Relaxed structures from a DFT study of Sb on In's site beside a vacancy of Se in free-standing monolayer InSe

They can include metastable forms and reference structures, such as a clean host or a free molecule. Learned potentials proposed many of the starting structures, and made any amorphous part.

A slab (In71SbSe71, charge -1, net moment 1 μB), relaxed in HSE06:
143
Lattice="24.2335 0 0 -12.1167 20.9868 0 0 0 21" pbc="T T F"
Se 0 2.418 7.747
Se -2.05 5.911 7.678
Se 2.05 5.911 7.678
Se 4.109 2.28 7.768
Se 8.104 2.319 7.836
Se 12.117 2.328 7.836
Se 16.129 2.319 7.836
Se 20.124 2.28 7.768
Se 6.08 5.842 7.816
Se 10.107 5.844 7.84
Se 14.127 5.844 7.84
Se 18.153 5.842 7.817
Se -4.066 9.361 7.833
Se 0 9.361 7.799
Se 4.066 9.361 7.833
Se 8.095 9.363 7.86
Se 12.117 9.366 7.875
Se 16.138 9.363 7.86
Se -2.03 12.845 7.855
Se 2.03 12.845 7.855
Se -6.088 12.867 7.897
Se 6.088 12.867 7.897
Se 10.111 12.882 7.927
Se 14.122 12.882 7.927
Se -4.063 16.336 7.902
Se 0 16.324 7.873
Se 4.063 16.336 7.902
Se -6.078 19.818 7.902
Se -2.021 19.811 7.865
Se 2.021 19.811 7.865
Se 6.078 19.818 7.902
Se -8.129 16.394 7.964
Se 8.128 16.394 7.964
Se 12.117 16.402 7.988
Se -10.19 19.935 8.175
Se 10.19 19.935 8.175
In 2.09 3.571 8.926
In 22.144 3.571 8.926
In -4.034 7.001 9.043
In 0 6.984 8.975
In 4.034 7.001 9.043
In 12.117 0 9.105
In 6.064 3.493 9.055
In 10.104 3.503 9.089
In 14.13 3.503 9.089
In 18.17 3.493 9.056
In 8.083 7.014 9.087
In 12.117 7.017 9.102
In 16.15 7.014 9.087
In -6.07 10.518 9.117
In -2.023 10.496 9.077
In 2.023 10.497 9.077
In 6.07 10.518 9.118
In 10.101 10.531 9.139
In 14.132 10.531 9.139
In -4.044 14 9.138
In 0 13.988 9.114
In 4.043 14 9.138
In -2.023 17.487 9.131
In 2.022 17.487 9.131
In -4.043 20.983 9.118
In 4.043 20.983 9.118
In 4.083 0.055 9.238
In 20.15 0.055 9.238
In -8.091 14.047 9.182
In 8.091 14.047 9.182
In 12.117 14.061 9.205
In -6.071 17.511 9.19
In 6.071 17.511 9.191
In -10.124 17.536 9.326
In 10.124 17.535 9.326
In 0 0.321 9.384
In 2.073 3.277 11.722
In 22.16 3.277 11.722
In 0 6.868 11.777
In 3.994 6.901 11.845
In 20.24 6.901 11.845
In 6.081 3.482 11.855
In 10.106 3.501 11.886
In 14.127 3.501 11.886
In 18.153 3.482 11.855
In 8.075 7.002 11.884
In 12.117 7.01 11.9
In 16.159 7.002 11.884
In -2.008 10.436 11.874
In 2.008 10.436 11.874
In -6.041 10.465 11.915
In 6.041 10.465 11.916
In 10.095 10.516 11.937
In 14.139 10.516 11.937
In -4.026 13.964 11.936
In 0 13.955 11.913
In 4.026 13.964 11.936
In -2.014 17.472 11.93
In 2.014 17.472 11.93
In -4.032 20.974 11.918
In 0 20.982 11.903
In 4.032 20.973 11.919
In -8.07 14.016 11.982
In 8.07 14.016 11.982
In 12.117 14.056 12.006
In -6.053 17.486 11.992
In 6.053 17.486 11.992
In -8.078 20.952 12.037
In 8.078 20.952 12.038
Sb 0 1.285 12.072
In -10.104 17.597 12.119
In 10.104 17.597 12.12
Se -1.975 5.639 13.019
Se 1.975 5.639 13.019
Se 8.099 2.339 13.139
Se 12.117 2.335 13.148
Se 16.134 2.339 13.14
Se 6.054 5.82 13.105
Se 10.095 5.835 13.14
Se 14.138 5.835 13.14
Se 18.18 5.82 13.106
Se -4.013 9.243 13.115
Se 0 9.201 13.075
Se 4.013 9.243 13.115
Se 4.097 2.37 13.158
Se 20.137 2.37 13.158
Se 8.073 9.318 13.165
Se 12.117 9.33 13.174
Se 16.16 9.318 13.165
Se -6.038 12.789 13.187
Se -2.005 12.758 13.157
Se 2.005 12.758 13.158
Se 6.038 12.789 13.187
Se 10.092 12.828 13.217
Se 14.141 12.828 13.216
Se -4.01 16.289 13.198
Se 0 16.286 13.174
Se 4.01 16.289 13.198
Se -5.991 19.813 13.237
Se -2.002 19.812 13.168
Se 2.002 19.812 13.168
Se 5.991 19.813 13.237
Se -10.12 19.929 13.228
Se 10.12 19.929 13.228
Se -8.046 16.317 13.269
Se 8.046 16.317 13.27
Se 12.117 16.338 13.322

A slab (In71SbSe71, charge -1, net moment 1 μB), relaxed in HSE06:
143
Lattice="24.2335 0 0 -12.1167 20.9868 0 0 0 21" pbc="T T F"
Se 2.057 5.929 7.64
Se 4.136 2.284 7.72
Se 0.034 2.419 7.748
Se -2.041 5.887 7.723
Se 8.13 2.317 7.823
Se 12.142 2.324 7.845
Se 20.156 2.262 7.841
Se 6.093 5.846 7.801
Se 10.124 5.842 7.839
Se 18.168 5.826 7.848
Se 0 9.358 7.803
Se 4.071 9.365 7.825
Se 16.157 2.314 7.866
Se 14.145 5.837 7.858
Se -4.061 9.349 7.851
Se 8.105 9.362 7.856
Se 12.129 9.36 7.883
Se 16.148 9.352 7.88
Se -2.03 12.839 7.862
Se 2.032 12.844 7.857
Se -6.087 12.86 7.908
Se 6.089 12.864 7.895
Se 10.116 12.876 7.932
Se 14.126 12.875 7.936
Se -4.058 16.331 7.898
Se 0.005 16.321 7.878
Se 4.069 16.335 7.915
Se -6.061 19.815 7.881
Se -2.006 19.807 7.863
Se 2.036 19.808 7.877
Se 6.1 19.817 7.946
Se -8.129 16.389 7.962
Se 8.133 16.392 7.989
Se 12.103 16.396 8.002
Se -10.173 19.932 8.139
Se 10.205 19.925 8.212
In 2.138 3.597 8.904
In -2.036 3.544 8.961
In 6.081 3.492 9.028
In 0.024 6.98 8.98
In 4.038 7 9.024
In 10.123 3.501 9.087
In 14.15 3.497 9.108
In 18.19 3.485 9.102
In -4.026 6.994 9.073
In 8.095 7.012 9.078
In 12.13 7.012 9.11
In 16.164 7.004 9.111
In -6.063 10.513 9.134
In -2.018 10.492 9.087
In 2.027 10.493 9.075
In 6.076 10.514 9.113
In 10.109 10.526 9.142
In -4.041 13.998 9.142
In 0.002 13.984 9.117
In 4.047 13.995 9.142
In -2.019 17.484 9.13
In 2.027 17.483 9.142
In -4.031 20.983 9.106
In 0.012 20.982 9.111
In 4.054 20.976 9.145
In 4.096 0.065 9.191
In 14.141 10.525 9.151
In -8.09 14.045 9.189
In 8.091 14.036 9.188
In 12.119 14.052 9.213
In -6.066 17.512 9.177
In 6.074 17.501 9.22
In 20.174 0.031 9.307
In -10.127 17.543 9.302
In 0.038 0.32 9.379
In 10.123 17.527 9.371
In 2.081 3.277 11.682
In 22.198 3.269 11.774
In 6.094 3.486 11.828
In 0.014 6.866 11.782
In 3.991 6.889 11.827
In 10.12 3.498 11.884
In 14.143 3.494 11.905
In 18.176 3.468 11.901
In 20.241 6.903 11.874
In 8.084 6.999 11.875
In 12.126 7.005 11.909
In 16.17 6.994 11.909
In -2.006 10.435 11.884
In 2.009 10.43 11.872
In 6.04 10.449 11.91
In -6.041 10.471 11.933
In 10.1 10.508 11.94
In 14.145 10.512 11.949
In -4.03 13.967 11.94
In -0.004 13.951 11.917
In 4.022 13.952 11.941
In -2.022 17.47 11.929
In 2.008 17.465 11.94
In -4.034 20.978 11.907
In -0.002 20.977 11.909
In 4.028 20.962 11.944
In 4.051 -0.001 11.99
In -8.081 14.03 11.99
In 8.057 13.987 11.986
In 12.116 14.047 12.014
In -6.061 17.493 11.977
In 6.044 17.47 12.022
Sb 0.077 1.25 12.083
In -10.142 17.613 12.093
In 8.098 20.91 12.108
In 10.068 17.569 12.168
Se -1.961 5.646 13.038
Se 1.984 5.624 13.012
Se 8.104 2.34 13.127
Se 4.112 2.382 13.131
Se 6.059 5.817 13.086
Se 10.099 5.831 13.14
Se 18.19 5.815 13.14
Se 0.004 9.198 13.079
Se 4.012 9.226 13.106
Se -4.011 9.25 13.135
Se 12.123 2.33 13.155
Se 16.144 2.329 13.169
Se 20.17 2.352 13.196
Se 14.144 5.83 13.158
Se 8.076 9.311 13.162
Se 12.122 9.325 13.182
Se 16.165 9.316 13.182
Se 1.999 12.749 13.159
Se -6.047 12.804 13.194
Se -2.011 12.76 13.163
Se 6.027 12.763 13.192
Se 10.093 12.818 13.222
Se 14.143 12.827 13.227
Se -4.025 16.297 13.195
Se -0.013 16.282 13.178
Se 3.993 16.272 13.213
Se -6.011 19.824 13.216
Se -2.014 19.811 13.165
Se 1.988 19.803 13.183
Se -10.162 19.998 13.164
Se 8.018 16.265 13.294
Se 12.123 16.331 13.329
Se -8.073 16.354 13.254
Se 5.969 19.795 13.27
Se 10.049 19.83 13.36

A slab (In71SbSe71, charge -1, net moment 1 μB), relaxed in HSE06:
143
Lattice="24.2335 0 0 -12.1167 20.9868 0 0 0 21" pbc="T T F"
Se 20.106 2.288 7.74
Se -2.052 5.928 7.664
Se 2.047 5.898 7.72
Se 4.091 2.274 7.824
Se 16.114 2.323 7.839
Se -0.022 2.42 7.761
Se 6.073 5.837 7.849
Se 18.147 5.85 7.816
Se -4.066 9.369 7.836
Se 0.004 9.364 7.812
Se 8.088 2.321 7.866
Se 12.103 2.33 7.852
Se 10.097 5.844 7.863
Se 14.117 5.848 7.85
Se 4.066 9.357 7.857
Se 8.091 9.361 7.884
Se 12.111 9.367 7.89
Se 16.134 9.367 7.867
Se -2.027 12.848 7.867
Se 2.034 12.845 7.871
Se -6.085 12.869 7.904
Se 6.091 12.867 7.916
Se 10.111 12.883 7.943
Se 14.122 12.883 7.938
Se -4.063 16.34 7.919
Se 0 16.327 7.886
Se 4.063 16.338 7.911
Se -6.089 19.821 7.937
Se -2.028 19.814 7.883
Se 2.014 19.814 7.874
Se 6.069 19.822 7.898
Se -8.127 16.397 7.986
Se 8.131 16.396 7.97
Se 12.129 16.404 8.002
Se -10.199 19.935 8.213
Se 10.184 19.941 8.165
In 22.11 3.592 8.92
In 18.161 3.497 9.047
In 2.055 3.554 8.959
In -4.035 7.006 9.04
In -0.012 6.987 8.989
In 12.112 0.002 9.119
In 16.155 0.001 9.121
In 6.053 3.492 9.096
In 10.093 3.504 9.113
In 14.118 3.508 9.099
In 4.032 7.001 9.075
In 8.077 7.013 9.114
In 12.11 7.02 9.118
In 16.144 7.018 9.091
In -6.071 10.52 9.123
In -2.023 10.499 9.085
In 2.022 10.498 9.095
In 6.069 10.519 9.14
In 14.13 10.533 9.15
In -4.042 14.001 9.149
In 0.002 13.991 9.127
In -2.022 17.489 9.147
In 2.023 17.49 9.141
In -4.048 20.983 9.145
In 20.144 0.07 9.215
In 10.098 10.533 9.157
In -8.088 14.045 9.193
In 4.045 14.004 9.151
In 8.094 14.053 9.197
In 12.119 14.062 9.219
In -6.069 17.509 9.216
In 6.072 17.517 9.191
In 4.073 0.044 9.29
In 10.129 17.545 9.317
In -0.022 0.325 9.401
In -10.119 17.533 9.361
In 22.15 3.284 11.704
In 2.055 3.274 11.768
In 18.146 3.49 11.847
In -0.006 6.871 11.791
In 20.242 6.9 11.843
In 6.068 3.477 11.895
In 10.098 3.501 11.91
In 14.119 3.505 11.895
In 3.995 6.907 11.876
In 8.07 7.002 11.912
In 12.112 7.012 11.917
In 16.154 7.006 11.888
In -2.006 10.436 11.882
In 2.01 10.44 11.892
In -6.037 10.46 11.921
In 6.044 10.475 11.938
In 14.137 10.516 11.948
In -4.02 13.96 11.948
In 0.006 13.958 11.926
In 4.032 13.971 11.949
In -2.006 17.472 11.946
In 2.022 17.476 11.94
In -4.027 20.97 11.944
In 0.004 20.984 11.917
In 4.036 20.982 11.921
In 10.093 10.519 11.955
In -8.059 14.003 11.992
In 8.081 14.034 11.998
In 12.121 14.058 12.02
In -6.043 17.479 12.019
In 6.063 17.497 11.992
In 8.072 20.983 12.015
Sb -0.052 1.277 12.093
In 10.135 17.616 12.108
In -8.086 20.927 12.09
In -10.075 17.582 12.156
Se -1.98 5.635 13.022
Se 1.969 5.647 13.042
Se 16.133 2.346 13.141
Se 6.05 5.821 13.139
Se 18.178 5.824 13.102
Se -4.01 9.238 13.12
Se 0 9.203 13.089
Se 4.015 9.253 13.139
Se 8.095 2.336 13.168
Se 12.115 2.337 13.164
Se 4.079 2.36 13.194
Se 20.127 2.384 13.153
Se 10.094 5.836 13.162
Se 14.137 5.838 13.151
Se 8.073 9.323 13.187
Se 12.116 9.333 13.189
Se 16.161 9.319 13.172
Se -6.028 12.777 13.198
Se -1.998 12.757 13.168
Se 2.013 12.765 13.172
Se 6.049 12.805 13.202
Se 10.095 12.834 13.232
Se 14.144 12.827 13.228
Se -3.996 16.282 13.216
Se 0.012 16.288 13.187
Se 4.025 16.301 13.206
Se -1.99 19.811 13.187
Se 2.013 19.817 13.177
Se 6.009 19.827 13.233
Se 10.154 19.985 13.188
Se -8.024 16.288 13.294
Se 12.117 16.34 13.336
Se 8.07 16.35 13.269
Se -5.974 19.804 13.268
Se -10.075 19.869 13.312

A slab (In71SbSe71, charge -2), relaxed in HSE06:
143
Lattice="24.2335 0 0 -12.1167 20.9868 0 0 0 21" pbc="T T F"
Se -2.044 5.92 7.595
Se 2.047 5.922 7.592
Se 4.097 2.26 7.748
Se 20.139 2.262 7.742
Se 0.002 9.372 7.743
Se 8.098 2.319 7.791
Se 12.119 2.33 7.783
Se 16.14 2.318 7.795
Se 0.002 2.41 7.819
Se 6.075 5.832 7.769
Se 10.107 5.842 7.786
Se 14.131 5.842 7.785
Se 18.162 5.833 7.77
Se -4.067 9.369 7.769
Se 4.071 9.37 7.77
Se 8.1 9.363 7.805
Se 12.119 9.366 7.823
Se 16.137 9.363 7.806
Se -6.093 12.877 7.846
Se -2.033 12.858 7.799
Se 2.037 12.857 7.799
Se 6.098 12.877 7.848
Se 0.002 16.334 7.822
Se -2.026 19.815 7.815
Se 2.03 19.815 7.816
Se 10.122 12.893 7.899
Se 14.116 12.891 7.896
Se -4.077 16.35 7.867
Se 4.081 16.35 7.872
Se -6.104 19.826 7.9
Se 6.105 19.823 7.895
Se -8.152 16.417 7.972
Se 8.151 16.417 7.964
Se 12.12 16.429 8.015
Se -10.25 19.975 8.287
Se 10.245 19.972 8.293
In 2.109 3.611 8.943
In 22.128 3.608 8.942
In 0.002 6.975 8.906
In 12.118 0.001 9.049
In 6.043 3.479 9.019
In 10.1 3.499 9.036
In 14.137 3.5 9.037
In 18.196 3.479 9.019
In -4.011 6.999 8.976
In 4.015 6.998 8.975
In 8.076 7.008 9.03
In 12.119 7.014 9.046
In 16.161 7.008 9.03
In -2.024 10.503 9.015
In 2.027 10.502 9.015
In 8.067 0 9.081
In -6.068 10.522 9.058
In 6.073 10.521 9.059
In 10.103 10.532 9.09
In 14.134 10.533 9.09
In -4.048 14.008 9.088
In 0.002 13.995 9.058
In 4.051 14.006 9.09
In -8.093 14.055 9.149
In -2.026 17.493 9.083
In 2.027 17.494 9.084
In 4.056 20.984 9.081
In 8.097 14.059 9.15
In 12.121 14.077 9.195
In -6.08 17.521 9.184
In 6.086 17.521 9.185
In 4.061 0.067 9.274
In 20.166 0.071 9.271
In -10.133 17.564 9.385
In 10.132 17.554 9.381
In -0.004 0.422 9.615
In 1.969 3.316 11.722
In 22.267 3.311 11.721
In 0.002 6.881 11.717
In 6.046 3.464 11.819
In 10.1 3.496 11.832
In 14.136 3.496 11.833
In 18.195 3.463 11.819
In -3.976 6.902 11.779
In 3.98 6.903 11.778
In 8.067 6.992 11.826
In 12.119 7.002 11.844
In 16.171 6.992 11.826
In -2.009 10.444 11.811
In 2.013 10.443 11.811
In 0.002 20.983 11.847
In -6.032 10.456 11.854
In 6.037 10.456 11.855
In 10.095 10.504 11.887
In 14.143 10.505 11.887
In -8.051 13.988 11.946
In -4.024 13.965 11.887
In 0.002 13.959 11.857
In 4.028 13.962 11.888
In 8.056 13.993 11.947
In -2.012 17.474 11.882
In 2.014 17.475 11.883
In -4.023 20.973 11.879
In 4.031 20.972 11.88
In 12.12 14.052 11.995
In -6.052 17.488 11.987
In 6.057 17.488 11.988
In -8.096 20.942 12.079
In 8.094 20.943 12.075
In -10.073 17.567 12.18
In 10.073 17.56 12.176
Sb 0.003 1.359 12.331
Se -1.972 5.7 12.994
Se 1.976 5.704 12.996
Se 6.044 5.824 13.043
Se 18.193 5.824 13.043
Se 0.001 9.224 13.008
Se 8.1 2.343 13.092
Se 12.118 2.336 13.092
Se 16.139 2.343 13.09
Se 4.068 2.395 13.13
Se 20.169 2.392 13.135
Se 10.095 5.833 13.082
Se 14.143 5.834 13.083
Se -4.008 9.248 13.054
Se 4.013 9.248 13.054
Se 8.069 9.308 13.107
Se 12.119 9.318 13.122
Se 16.168 9.309 13.106
Se -6.017 12.763 13.142
Se -2 12.762 13.101
Se 2.003 12.761 13.102
Se 6.023 12.763 13.142
Se 0.001 16.284 13.124
Se -1.985 19.811 13.122
Se 1.992 19.813 13.122
Se 10.086 12.804 13.178
Se 14.152 12.803 13.18
Se -3.99 16.281 13.16
Se 3.994 16.281 13.157
Se -5.944 19.814 13.223
Se 5.95 19.812 13.226
Se -7.997 16.247 13.267
Se 7.999 16.248 13.274
Se 12.117 16.297 13.348
Se -9.95 19.79 13.408
Se 9.96 19.792 13.389

A slab (In71SbSe71, charge +2), relaxed in rev-vdW-DF2:
143
Lattice="24.2958 0 0 -12.1479 21.0408 0 0 0 21" pbc="T T F"
Se 12.148 16.315 7.74
Se 0 2.232 7.816
Se 4.104 2.332 7.771
Se 20.192 2.332 7.772
Se -2.027 5.878 7.816
Se 2.026 5.879 7.815
Se 0 9.361 7.843
Se -6.065 12.842 7.847
Se 6.064 12.843 7.846
Se 10.115 12.838 7.835
Se 14.181 12.838 7.835
Se -2.022 12.853 7.848
Se 2.021 12.853 7.849
Se -8.066 16.33 7.789
Se 8.066 16.33 7.79
Se -4.035 16.352 7.834
Se 0 16.358 7.846
Se 4.035 16.353 7.834
Se -10.101 19.845 7.795
Se 10.101 19.846 7.796
Se -6.043 19.855 7.797
Se -2.017 19.867 7.849
Se 2.017 19.868 7.85
Se 6.043 19.855 7.798
Se 8.112 2.335 7.853
Se 12.148 2.335 7.859
Se 16.185 2.336 7.854
Se 10.126 5.841 7.86
Se 14.17 5.841 7.861
Se 6.084 5.851 7.851
Se 18.212 5.851 7.852
Se -4.048 9.348 7.859
Se 4.048 9.348 7.858
Se 8.097 9.346 7.854
Se 12.148 9.342 7.854
Se 16.199 9.346 7.855
In 2.038 3.491 8.916
In 22.257 3.491 8.918
In 10.118 17.459 9.016
In 14.178 17.458 9.016
In -8.053 21.027 9.045
In 8.053 21.027 9.047
In 6.107 3.519 9.125
In 18.189 3.519 9.127
In 0 7.041 9.118
In 4.074 7.024 9.139
In 20.221 7.024 9.14
In -2.027 10.529 9.145
In 2.026 10.529 9.145
In 6.081 10.517 9.149
In 10.126 10.509 9.144
In 14.17 10.509 9.145
In -4.045 14.021 9.139
In 0 14.026 9.143
In 4.045 14.021 9.138
In 8.092 14.006 9.124
In 12.148 13.998 9.104
In 16.204 14.006 9.124
In -6.061 17.516 9.102
In -2.019 17.526 9.139
In 2.019 17.526 9.139
In 6.061 17.516 9.103
In 12.148 20.885 9.078
In -4.036 21.03 9.13
In 0 21.039 9.15
In 4.036 21.031 9.131
In 10.136 3.51 9.154
In 14.16 3.51 9.154
In 8.117 7.02 9.152
In 12.148 7.014 9.155
In 16.179 7.021 9.153
In 18.215 10.517 9.15
In 2.326 3.669 11.726
In 21.969 3.669 11.728
In 4.106 0.043 11.842
In 20.19 0.044 11.844
In 10.163 17.474 11.814
In 14.134 17.473 11.813
Sb 0 0.363 11.931
In 6.122 3.533 11.942
In 18.174 3.533 11.944
In 0 7.035 11.921
In -4.051 14.031 11.947
In 4.051 14.031 11.947
In 8.108 14.036 11.936
In 12.148 14.011 11.918
In 16.187 14.037 11.936
In -6.08 17.532 11.909
In -2.026 17.531 11.947
In 2.026 17.531 11.947
In 6.08 17.531 11.91
In -4.051 21.032 11.941
In 4.051 21.032 11.942
In 10.135 3.512 11.963
In 14.161 3.512 11.964
In 4.085 7.04 11.955
In 8.119 7.027 11.962
In 12.148 7.018 11.966
In 16.176 7.028 11.963
In 20.211 7.04 11.956
In -2.023 10.532 11.953
In 2.023 10.532 11.953
In 6.087 10.531 11.959
In 10.127 10.52 11.954
In 14.169 10.52 11.954
In 18.208 10.531 11.96
In 0 14.031 11.952
In 0 21.039 11.959
Se -10.241 19.955 13.006
Se 10.242 19.956 13.007
Se 4.018 2.339 13.217
Se 8.089 2.328 13.243
Se 16.207 2.328 13.244
Se 20.278 2.338 13.219
Se -2.003 5.797 13.219
Se 2.003 5.797 13.218
Se 0 9.334 13.243
Se -6.086 12.877 13.239
Se -2.028 12.862 13.246
Se 2.028 12.861 13.245
Se 6.086 12.877 13.239
Se 10.128 12.873 13.229
Se 14.167 12.873 13.229
Se -8.145 16.421 13.192
Se -4.072 16.379 13.228
Se 0 16.369 13.243
Se 4.072 16.378 13.228
Se 8.146 16.421 13.191
Se 12.148 16.383 13.194
Se -6.127 19.878 13.211
Se -2.039 19.871 13.242
Se 2.038 19.871 13.242
Se 6.127 19.878 13.212
Se 12.148 2.332 13.259
Se 6.078 5.845 13.253
Se 10.123 5.843 13.26
Se 14.172 5.843 13.26
Se 18.218 5.846 13.254
Se -4.045 9.352 13.251
Se 4.045 9.352 13.25
Se 8.102 9.358 13.256
Se 12.148 9.357 13.253
Se 16.194 9.358 13.257

A slab (In127SbSe127, charge +2), relaxed in r2SCAN+rVV10:
255
Lattice="32.0571 0 0 -16.0285 27.7622 0 0 0 21" pbc="T T F"
Se 0.001 2.219 7.834
Se 4.06 2.31 7.784
Se 27.998 2.31 7.779
Se -2.005 5.815 7.821
Se 2.008 5.815 7.825
Se -11.987 23.102 7.816
Se 11.989 23.102 7.814
Se 16.029 23.086 7.764
Se -13.997 26.578 7.817
Se -9.982 26.588 7.821
Se 9.983 26.587 7.816
Se 13.998 26.577 7.815
Se 8.029 2.31 7.878
Se 12.026 2.309 7.889
Se 16.027 2.308 7.892
Se 20.029 2.309 7.884
Se 24.027 2.31 7.871
Se 6.023 5.792 7.871
Se 10.023 5.782 7.884
Se 14.026 5.78 7.887
Se 18.03 5.78 7.885
Se 22.033 5.783 7.877
Se 26.035 5.792 7.865
Se -4.008 9.258 7.876
Se 0.001 9.27 7.859
Se 4.009 9.257 7.88
Se 8.017 9.257 7.884
Se 12.022 9.253 7.886
Se 16.028 9.252 7.883
Se 20.035 9.253 7.882
Se 24.04 9.258 7.878
Se -6.009 12.725 7.886
Se -2.004 12.73 7.88
Se 2.004 12.729 7.882
Se 6.01 12.724 7.889
Se 10.016 12.724 7.888
Se 14.024 12.722 7.884
Se 18.033 12.723 7.883
Se 22.041 12.725 7.885
Se -8.01 16.192 7.89
Se -4.005 16.195 7.891
Se 0 16.196 7.89
Se 4.005 16.194 7.891
Se 8.01 16.19 7.891
Se 12.016 16.188 7.883
Se 16.029 16.188 7.879
Se 20.041 16.189 7.883
Se 14.016 19.646 7.863
Se 18.042 19.647 7.864
Se -10.006 19.652 7.877
Se -6.003 19.66 7.888
Se -2.002 19.663 7.895
Se 2.001 19.663 7.894
Se 6.003 19.659 7.886
Se 10.006 19.651 7.876
Se -7.996 23.123 7.869
Se -4 23.13 7.891
Se -0.001 23.132 7.896
Se 3.999 23.13 7.887
Se 7.996 23.122 7.864
Se -5.998 26.599 7.881
Se -2.001 26.601 7.896
Se 1.999 26.601 7.893
Se 5.997 26.599 7.875
In 2.022 3.458 8.93
In 30.035 3.458 8.927
In 14.019 24.213 9.027
In 18.038 24.213 9.028
In -11.969 27.754 9.049
In 11.969 27.754 9.044
In 6.044 3.483 9.127
In 26.013 3.483 9.12
In 0 6.97 9.107
In 4.031 6.955 9.137
In 28.027 6.954 9.131
In -2.007 10.428 9.148
In -12.01 20.797 9.138
In 12.011 20.797 9.136
In 16.029 20.79 9.115
In -10.001 24.272 9.115
In 10.001 24.272 9.111
In 16.029 27.614 9.06
In -7.994 27.75 9.141
In 7.994 27.75 9.134
In 12.032 -0.002 9.169
In 16.028 -0.003 9.173
In 20.025 -0.003 9.164
In 10.04 3.475 9.162
In 14.031 3.471 9.168
In 18.026 3.471 9.165
In 22.017 3.475 9.155
In 12.032 6.944 9.162
In 16.029 6.942 9.162
In 20.025 6.944 9.158
In 8.039 6.953 9.159
In 24.018 6.954 9.152
In 2.007 10.427 9.15
In 6.022 10.419 9.161
In 10.027 10.415 9.163
In 14.028 10.41 9.161
In 18.029 10.411 9.16
In 22.03 10.415 9.159
In 26.035 10.419 9.157
In -8.017 13.881 9.165
In -4.009 13.887 9.164
In 0 13.888 9.162
In 4.009 13.886 9.166
In 8.017 13.88 9.168
In 12.023 13.876 9.164
In 16.029 13.874 9.16
In 20.034 13.876 9.162
In -6.008 17.349 9.169
In 6.008 17.348 9.169
In 10.015 17.34 9.164
In 14.023 17.332 9.155
In 18.034 17.332 9.155
In 22.042 17.34 9.164
In -2.003 17.352 9.171
In 2.003 17.352 9.17
In -8.004 20.81 9.158
In -4.002 20.817 9.171
In 0 20.819 9.174
In 4.002 20.817 9.168
In 8.004 20.81 9.155
In -5.998 24.283 9.16
In -2 24.287 9.174
In 2 24.287 9.172
In 5.998 24.283 9.155
In 2.312 3.632 11.706
In 29.745 3.632 11.702
In 4.066 0.044 11.822
In 27.991 0.044 11.818
In 14.065 24.234 11.8
In 17.992 24.234 11.801
In 20.036 -0.002 11.95
Sb -0.001 0.371 11.887
In 6.057 3.494 11.922
In 10.034 3.476 11.948
In 22.023 3.476 11.941
In 25.999 3.494 11.915
In 12.03 6.945 11.949
In 16.029 6.943 11.948
In 20.027 6.944 11.945
In 0 6.957 11.887
In 4.038 6.964 11.931
In 8.038 6.955 11.945
In 24.019 6.955 11.938
In 28.019 6.963 11.925
In -2.001 10.421 11.933
In 2.001 10.42 11.935
In 6.021 10.418 11.948
In 14.028 10.413 11.948
In 18.029 10.413 11.946
In 22.031 10.417 11.946
In 26.035 10.417 11.943
In -4.009 13.885 11.95
In 0 13.886 11.948
In 16.029 13.88 11.947
In 20.033 13.882 11.949
In 14.025 17.344 11.941
In 18.032 17.344 11.941
In -8.017 20.823 11.944
In 8.017 20.823 11.941
In 12.03 20.831 11.925
In 16.028 20.804 11.906
In 20.027 20.831 11.926
In -10.025 24.29 11.9
In -6.013 24.288 11.946
In 6.013 24.288 11.94
In 10.025 24.29 11.896
In -8.016 27.753 11.929
In 8.016 27.753 11.921
In 12.021 -0.001 11.955
In 16.029 -0.002 11.959
In 14.028 3.471 11.955
In 18.029 3.471 11.951
In 10.026 10.417 11.95
In -8.019 13.885 11.952
In 4.008 13.885 11.952
In 8.019 13.885 11.955
In 12.024 13.882 11.95
In -6.013 17.354 11.955
In -2.005 17.353 11.957
In 2.004 17.353 11.956
In 6.013 17.354 11.955
In 10.023 17.356 11.951
In 22.033 17.356 11.951
In -4.009 20.821 11.957
In 0 20.821 11.96
In 4.008 20.821 11.955
In -2.004 24.29 11.961
In 2.005 24.29 11.958
Se -14.148 26.701 12.963
Se 14.146 26.702 12.962
Se 3.97 2.313 13.186
Se 7.999 2.306 13.211
Se 12.016 2.312 13.232
Se 16.03 2.313 13.232
Se 20.043 2.312 13.226
Se 24.058 2.305 13.203
Se 28.086 2.313 13.181
Se -1.977 5.728 13.176
Se 1.975 5.728 13.179
Se 6.008 5.781 13.215
Se 10.017 5.782 13.228
Se 14.025 5.784 13.228
Se 18.034 5.783 13.226
Se 22.041 5.781 13.221
Se 26.048 5.781 13.208
Se -3.996 9.24 13.213
Se -0.001 9.222 13.203
Se 3.995 9.241 13.217
Se 8.014 9.254 13.228
Se 12.022 9.254 13.226
Se 16.029 9.254 13.225
Se 20.036 9.253 13.223
Se 24.043 9.253 13.223
Se -6.009 12.718 13.225
Se -2.002 12.712 13.223
Se 2.001 12.713 13.224
Se 6.008 12.72 13.229
Se 10.019 12.726 13.229
Se 14.026 12.726 13.225
Se 18.032 12.726 13.224
Se 22.038 12.725 13.227
Se -8.021 16.2 13.228
Se -4.01 16.192 13.231
Se 0 16.189 13.231
Se 4.01 16.192 13.231
Se 8.02 16.201 13.229
Se 12.025 16.201 13.226
Se 16.028 16.201 13.221
Se 20.031 16.2 13.225
Se -10.038 19.688 13.216
Se -6.022 19.672 13.229
Se -2.007 19.665 13.235
Se 2.008 19.665 13.234
Se 6.022 19.673 13.227
Se 10.036 19.689 13.214
Se 14.031 19.681 13.2
Se 18.025 19.681 13.2
Se -4.02 23.139 13.232
Se 0.001 23.136 13.236
Se 4.02 23.139 13.228
Se -12.074 23.198 13.166
Se -8.046 23.153 13.207
Se 8.045 23.153 13.203
Se 12.073 23.199 13.164
Se 16.028 23.159 13.166
Se -10.078 26.617 13.183
Se -6.035 26.608 13.221
Se -2.01 26.607 13.235
Se 2.012 26.606 13.232
Se 6.035 26.608 13.215
Se 10.076 26.617 13.178
